Relaxed structures: P-3m1 MgO2H2(0001) on P63/mmc GaSe(0001)

4 cells of MgO2H2(0001) on 3 of GaSe(0001), with [2-1-10] along [1-100]; the film is strained by +4.3% and +4.3% in the plane and −1.5% along its normal. The learned potential PET-MAD placed the film on the substrate, for up to three pairs of terminations. DFT then relaxed up to 6 Å on each side of the interface, with the rest of the substrate held and the rest of the film rigid, and the same atoms of each slab alone.

The interface (18 Ga, 32 H, 16 Mg, 32 O and 18 Se atoms), relaxed in r2SCAN+rVV10:
116
Lattice="0 6.5082 0 -5.6362 -3.2541 0 0 0 53.76" pbc="T T F"
Se -1.88 -1.081 6.501
Se -3.759 2.173 6.501
Se -0.001 2.173 6.501
Ga -3.76 -2.167 7.664
Ga -1.881 1.087 7.664
Ga -0.002 4.341 7.664
Ga -5.635 1.085 10.104
Ga -1.878 1.085 10.104
Ga -3.756 4.339 10.104
Se -1.879 -1.085 11.266
Se -3.757 2.169 11.266
Se 0 2.169 11.266
Se -3.757 -2.169 14.525
Se -1.879 1.085 14.525
Se 0 4.339 14.525
Ga -1.879 -1.085 15.685
Ga -3.757 2.169 15.685
Ga 0 2.169 15.685
Ga -1.879 -1.085 18.118
Ga -3.757 2.169 18.118
Ga 0 2.169 18.118
Se -3.757 -2.169 19.278
Se -1.879 1.085 19.278
Se 0 4.339 19.278
Se -1.879 -1.085 22.537
Se -3.757 2.169 22.537
Se 0 2.169 22.537
Ga -1.882 1.083 23.693
Ga -3.755 4.337 23.693
Ga 0 4.342 23.693
Ga -1.891 1.077 26.123
Ga -3.745 4.331 26.124
Ga 0 4.353 26.123
Se 0 2.169 27.245
Se -3.757 2.169 27.297
Se -1.879 5.423 27.297
H -5.624 -1.1 29.745
H -2.806 0.521 29.714
H -5.626 2.156 29.715
H -2.801 3.782 29.715
O -5.623 -1.101 30.703
O -2.805 0.526 30.672
O -5.624 2.154 30.673
O -2.804 3.781 30.673
Mg -3.745 -1.101 31.678
Mg -0.926 0.527 31.678
Mg -3.744 2.153 31.67
Mg -0.926 3.78 31.679
O -4.681 0.531 32.689
O -1.871 2.153 32.69
O -4.681 3.776 32.689
O -1.865 5.407 32.687
H -1.865 5.407 33.65
H -4.679 0.535 33.652
H -1.875 2.151 33.652
H -4.677 3.772 33.651
H -5.626 -1.102 34.252
H -2.808 0.523 34.252
H -5.626 2.152 34.252
H -2.807 3.778 34.252
O -5.626 -1.102 35.215
O -2.807 0.525 35.215
O -5.626 2.152 35.215
O -2.807 3.779 35.215
Mg -3.746 -1.102 36.221
Mg -0.928 0.525 36.221
Mg -3.746 2.152 36.221
Mg -0.928 3.779 36.221
O -4.685 0.524 37.226
O -1.867 2.151 37.226
O -4.685 3.778 37.226
O -1.867 5.405 37.226
H -4.685 0.523 38.193
H -1.867 2.15 38.193
H -4.685 3.777 38.193
H -1.867 5.404 38.193
H -5.626 -1.103 38.754
H -2.808 0.524 38.754
H -5.626 2.151 38.754
H -2.808 3.778 38.754
O -5.626 -1.102 39.721
O -2.807 0.525 39.721
O -5.626 2.152 39.721
O -2.807 3.779 39.721
Mg -3.746 -1.102 40.727
Mg -0.928 0.525 40.727
Mg -3.746 2.152 40.727
Mg -0.928 3.779 40.727
O -4.685 0.524 41.732
O -1.867 2.151 41.732
O -4.685 3.778 41.732
O -1.867 5.405 41.732
H -4.685 0.523 42.699
H -1.867 2.15 42.699
H -4.685 3.777 42.699
H -1.867 5.404 42.699
H -5.624 -1.106 43.323
H -2.805 0.521 43.323
H -5.624 2.148 43.323
H -2.805 3.775 43.323
O -5.621 -1.106 44.284
O -2.803 0.521 44.284
O -5.621 2.148 44.284
O -2.803 3.775 44.284
Mg -3.744 -1.104 45.299
Mg -0.925 0.523 45.299
Mg -3.744 2.15 45.299
Mg -0.925 3.777 45.299
O -4.682 0.522 46.288
O -1.864 2.149 46.288
O -4.682 3.776 46.288
O -1.864 5.403 46.288
H -4.679 0.517 47.245
H -1.861 2.144 47.245
H -4.679 3.771 47.245
H -1.861 5.398 47.245

The strained slab of P-3m1 MgO2H2(0001) alone (32 H, 16 Mg and 32 O atoms), relaxed in r2SCAN+rVV10:
80
Lattice="0 6.5082 0 -5.6362 -3.2541 0 0 0 30.72" pbc="T T F"
H -5.623 -1.104 6.591
H -2.804 0.522 6.591
H -5.622 2.149 6.591
H -2.804 3.777 6.591
O -5.624 -1.103 7.549
O -2.805 0.524 7.549
O -5.624 2.151 7.549
O -2.805 3.778 7.549
Mg -3.745 -1.103 8.549
Mg -0.927 0.524 8.549
Mg -3.745 2.151 8.549
Mg -0.927 3.778 8.549
O -4.684 0.524 9.56
O -1.866 2.151 9.56
O -4.684 3.778 9.56
O -1.866 5.405 9.56
H -4.685 0.523 10.523
H -1.867 2.151 10.523
H -4.685 3.778 10.523
H -1.867 5.405 10.523
H -5.627 -1.104 11.139
H -2.808 0.523 11.139
H -5.626 2.15 11.139
H -2.808 3.777 11.139
O -5.627 -1.104 12.101
O -2.809 0.523 12.101
O -5.627 2.15 12.101
O -2.809 3.777 12.101
Mg -3.747 -1.104 13.108
Mg -0.929 0.523 13.108
Mg -3.747 2.15 13.108
Mg -0.929 3.777 13.108
O -4.686 0.523 14.113
O -1.868 2.15 14.113
O -4.686 3.777 14.113
O -1.868 5.404 14.113
H -4.687 0.521 15.079
H -1.869 2.148 15.079
H -4.687 3.775 15.079
H -1.869 5.402 15.079
H -5.627 -1.105 15.641
H -2.809 0.522 15.641
H -5.627 2.149 15.641
H -2.809 3.776 15.641
O -5.627 -1.104 16.607
O -2.809 0.523 16.607
O -5.627 2.15 16.607
O -2.809 3.777 16.607
Mg -3.747 -1.104 17.614
Mg -0.929 0.523 17.614
Mg -3.747 2.15 17.614
Mg -0.929 3.777 17.614
O -4.686 0.523 18.619
O -1.868 2.15 18.619
O -4.686 3.777 18.619
O -1.868 5.404 18.619
H -4.687 0.521 19.585
H -1.869 2.148 19.585
H -4.687 3.775 19.585
H -1.869 5.402 19.585
H -5.625 -1.108 20.21
H -2.807 0.519 20.21
H -5.625 2.146 20.21
H -2.807 3.773 20.21
O -5.623 -1.108 21.17
O -2.805 0.519 21.17
O -5.623 2.146 21.17
O -2.805 3.773 21.17
Mg -3.745 -1.106 22.185
Mg -0.927 0.521 22.185
Mg -3.745 2.148 22.185
Mg -0.927 3.776 22.185
O -4.684 0.52 23.174
O -1.866 2.147 23.174
O -4.684 3.774 23.174
O -1.866 5.402 23.174
H -4.68 0.515 24.131
H -1.862 2.142 24.131
H -4.68 3.769 24.131
H -1.862 5.396 24.131
